Relaxed point defects in Zn2SnSiP4 (I-4)

Each is one defect in a periodic cell, named by the atoms that it adds and removes. Nearby atoms may have rearranged, and its site needn't be the most stable one. Unless it was free, the lattice is the bulk crystal's, which may come from another functional.

One P vacancy (P23Si6Sn6Zn12, charge +1), relaxed in r2SCAN+rVV10:
47
Lattice="2.7473 -8.2418 -5.4341 2.7473 8.2418 -5.4341 8.2418 -2.7473 5.4341" pbc="T T T"
Si 8.209 -0.032 -8.157
Zn 5.448 2.712 -8.157
Zn 5.472 -2.696 -8.082
P 3.997 -4.13 -6.89
P 6.953 -1.318 -6.813
P 4.07 1.359 -6.802
Sn 5.473 -5.501 -5.43
Zn 2.807 -2.697 -5.435
Zn 8.202 -2.732 -5.441
Sn 5.775 0.325 -5.137
P 4.094 -6.997 -3.99
P 6.88 -4.028 -3.989
P 12.383 -4.02 -3.999
P 9.68 -1.562 -4.013
P 4.213 -1.412 -4.047
P 4.05 4.011 -4.02
Si 5.474 -2.742 -2.765
Zn 2.749 -0.05 -2.764
Zn 8.255 -5.5 -2.723
Si 5.333 2.798 -2.684
Zn 8.196 5.508 -2.732
Si 11.056 -2.773 -2.647
Zn 8.441 -0.251 -2.559
P 9.723 -9.654 -1.47
P 6.779 -6.921 -1.477
P 4.201 -4.14 -1.49
P 1.236 -1.373 -1.478
P 6.719 -1.37 -1.46
P 4.204 1.325 -1.468
P 9.696 1.38 -1.492
P 6.704 4.096 -1.504
P 9.731 -4.148 -1.443
Zn 5.665 -5.386 -0.205
Sn 8.287 -8.248 0
Sn 8.219 -2.769 -0.003
Sn 2.725 -2.747 -0.024
Zn 5.48 0.005 -0.004
Zn 10.942 -0.037 -0.044
Sn 8.208 2.744 0
P 9.659 -6.732 1.429
P 4.103 -1.263 1.426
P 9.606 -1.284 1.442
P 6.846 1.242 1.444
P 6.8 -4.266 1.464
Si 8.245 -5.516 2.681
Si 8.232 -0.02 2.705
Zn 8.243 -2.757 5.418

P in place of one Zn atom (P25Si6Sn6Zn11, charge +2, atomic moments summing to 0.5 μB), relaxed in r2SCAN+rVV10:
48
Lattice="2.7473 -8.2418 -5.4341 2.7473 8.2418 -5.4341 8.2418 -2.7473 5.4341" pbc="T T T"
Zn 5.421 2.754 -8.154
Zn 5.567 -2.779 -8.121
Si 8.23 -0.069 -8.149
P 3.996 -4.083 -6.893
P 6.985 -1.403 -6.851
P 4.006 1.385 -6.866
Sn 5.501 -5.484 -5.502
Zn 8.225 -2.789 -5.41
Sn 5.49 -0.002 -5.418
Sn 10.936 0.033 -5.405
Zn 8.227 2.738 -5.441
Zn 2.753 2.752 -5.438
Sn 5.541 5.457 -5.396
P 4.053 -7.028 -4.045
P 6.841 -4.038 -3.973
P 4.089 -1.495 -3.981
P 9.59 -1.507 -3.986
P 6.891 1.48 -3.983
P 4.118 3.986 -3.986
P 12.396 -4.024 -3.948
Zn 8.244 -5.493 -2.721
Si 5.478 -2.75 -2.723
Si 10.982 -2.708 -2.699
Zn 8.232 -0.013 -2.714
Zn 2.784 0.057 -2.748
Si 5.513 2.736 -2.727
Si 10.936 2.762 -2.726
Zn 8.238 5.454 -2.703
P 6.718 -6.851 -1.49
P 4.225 -4.162 -1.485
P 9.745 -4.138 -1.472
P 6.739 -1.37 -1.452
P 9.743 1.349 -1.459
P 4.264 1.354 -1.452
P 9.741 -9.585 -1.447
P 1.292 -1.339 -1.422
P 6.741 4.132 -1.439
Zn 10.983 -5.479 -0.007
Sn 8.249 -2.743 -0.026
Zn 5.515 -0.001 -0.002
Sn 8.242 2.728 -0.041
P 10.966 5.461 -0.007
P 9.612 -6.717 1.448
P 6.846 -4.22 1.43
P 9.632 -1.255 1.433
P 4.164 -1.26 1.463
P 6.865 1.266 1.454
Si 8.286 0.03 2.68

Zn in place of one P atom (P23Si6Sn6Zn13, charge +1), loosely relaxed in r2SCAN+rVV10:
48
Lattice="2.7473 -8.2418 -5.4341 2.7473 8.2418 -5.4341 8.2418 -2.7473 5.4341" pbc="T T T"
Zn 5.472 -2.795 -8.19
Si 8.228 -0.048 -8.186
Zn 5.466 2.726 -8.135
P 6.989 -1.465 -6.972
P 3.99 -4.08 -6.864
P 4 1.371 -6.855
Sn 5.673 0.034 -5.506
Sn 5.45 -5.469 -5.395
Zn 2.758 -2.69 -5.414
Zn 8.17 -2.664 -5.357
Zn 2.746 2.7 -5.399
Sn 5.488 5.494 -5.424
P 4.095 -6.992 -3.962
P 6.861 -3.992 -3.956
P 12.4 -4.003 -3.972
P 9.661 -1.497 -3.983
P 4.17 -1.408 -4.033
P 4.147 3.966 -3.984
Zn 6.896 1.538 -3.806
Si 5.481 -2.706 -2.75
Zn 8.247 -5.48 -2.721
Si 11.016 -2.765 -2.69
Zn 2.809 0.035 -2.718
Zn 8.224 5.544 -2.676
Zn 8.493 -0.202 -2.49
Si 5.521 2.909 -2.511
P 6.787 -6.94 -1.482
P 4.223 -4.11 -1.472
P 1.289 -1.342 -1.46
P 9.761 -9.623 -1.444
P 9.709 -4.12 -1.434
P 6.716 -1.309 -1.447
P 4.229 1.442 -1.4
P 9.736 1.424 -1.419
P 6.759 4.299 -1.295
Zn 5.739 -5.349 -0.234
Sn 8.297 -8.241 0.012
Sn 8.218 -2.723 0.016
Zn 0.019 -0.003 -0.002
Zn 5.471 0.057 0.016
Sn 8.22 2.801 0.039
P 4.147 -1.258 1.426
P 9.653 -6.728 1.456
P 6.808 -4.245 1.498
P 9.608 -1.256 1.486
P 6.862 1.271 1.46
Si 8.274 -5.484 2.716
Si 8.242 0.025 2.738

Zn in place of one P atom (P23Si6Sn6Zn13, charge +2, atomic moments summing to 0.6 μB), loosely relaxed in r2SCAN+rVV10:
48
Lattice="2.7473 -8.2418 -5.4341 2.7473 8.2418 -5.4341 8.2418 -2.7473 5.4341" pbc="T T T"
Zn 5.454 -2.782 -8.16
Si 8.225 -0.049 -8.205
Zn 5.452 2.714 -8.164
P 3.986 -4.118 -6.887
P 7.006 -1.455 -6.949
P 4.018 1.372 -6.849
Sn 5.661 0.029 -5.452
Sn 5.448 -5.494 -5.412
Zn 2.759 -2.715 -5.446
Zn 8.185 -2.688 -5.352
P 4.082 -7.005 -3.985
P 6.862 -4.02 -3.977
P 12.396 -4.019 -3.994
P 9.689 -1.533 -3.997
P 4.159 -1.43 -4.037
P 4.093 3.983 -4.029
Zn 7.024 1.628 -3.768
Si 5.474 -2.736 -2.763
Zn 8.248 -5.498 -2.733
Si 11.034 -2.792 -2.674
Zn 2.758 0.002 -2.743
Zn 8.201 5.538 -2.707
Zn 8.47 -0.262 -2.528
Si 5.401 2.917 -2.545
P 9.745 -9.651 -1.468
P 6.789 -6.956 -1.502
P 4.202 -4.134 -1.5
P 1.253 -1.369 -1.481
P 6.707 -1.341 -1.468
P 9.686 1.409 -1.477
P 9.707 -4.142 -1.448
P 4.206 1.392 -1.443
P 6.73 4.246 -1.363
Zn 5.715 -5.374 -0.278
Sn 8.3 -8.256 -0.009
Sn 8.2 -2.757 -0.004
Sn 2.731 -2.75 -0.024
Zn 10.94 -0.052 -0.006
Zn 5.468 0.036 -0.013
Sn 8.199 2.775 0.032
P 9.648 -6.739 1.432
P 4.132 -1.267 1.398
P 6.841 1.247 1.442
P 6.767 -4.275 1.475
P 9.59 -1.281 1.454
Si 8.25 -5.504 2.68
Si 8.226 -0.004 2.712
Zn 8.25 -2.764 5.414

Sn in place of one Zn atom (P24Si6Sn7Zn11, charge +1, atomic moments summing to 0.4 μB), relaxed in r2SCAN+rVV10:
48
Lattice="2.7473 -8.2418 -5.4341 2.7473 8.2418 -5.4341 8.2418 -2.7473 5.4341" pbc="T T T"
Zn 5.554 -2.806 -8.09
Si 8.261 -0.034 -8.138
Zn 5.456 2.771 -8.12
P 3.995 -4.098 -6.868
P 7.007 -1.398 -6.88
P 4.001 1.382 -6.872
Sn 5.512 -5.478 -5.461
Zn 8.228 -2.76 -5.41
Sn 5.508 -0.007 -5.448
Sn 10.952 0.027 -5.418
Zn 8.242 2.731 -5.427
Sn 5.549 5.443 -5.426
P 6.865 -4.006 -3.969
P 4.114 -1.484 -4.006
P 9.598 -1.498 -3.98
P 6.881 1.485 -3.985
P 4.11 3.995 -3.992
P 4.138 -6.946 -3.939
P 12.247 -4.137 -3.797
Zn 2.837 0.09 -2.799
Zn 8.245 -5.486 -2.717
Si 5.487 -2.732 -2.72
Si 10.931 -2.733 -2.65
Zn 8.244 0.004 -2.715
Si 5.503 2.749 -2.731
Zn 8.198 5.468 -2.728
P 9.656 -9.515 -1.556
P 1.454 -1.459 -1.62
P 6.743 -6.85 -1.46
P 4.265 -4.156 -1.461
P 6.745 -1.35 -1.45
P 9.751 1.369 -1.452
P 9.699 -4.129 -1.418
P 4.266 1.374 -1.445
P 6.726 4.149 -1.446
Sn 10.934 5.368 -0.058
Zn 10.983 -5.477 -0.004
Sn 8.201 -2.749 0.017
Zn 5.496 -0.008 -0.009
Zn 10.992 0.002 -0.009
Sn 8.201 2.722 -0.036
P 9.631 -6.754 1.431
P 4.137 -1.257 1.434
P 9.615 -1.237 1.432
P 6.835 1.26 1.441
P 6.83 -4.242 1.481
Si 8.23 -5.52 2.676
Si 8.266 0.059 2.667
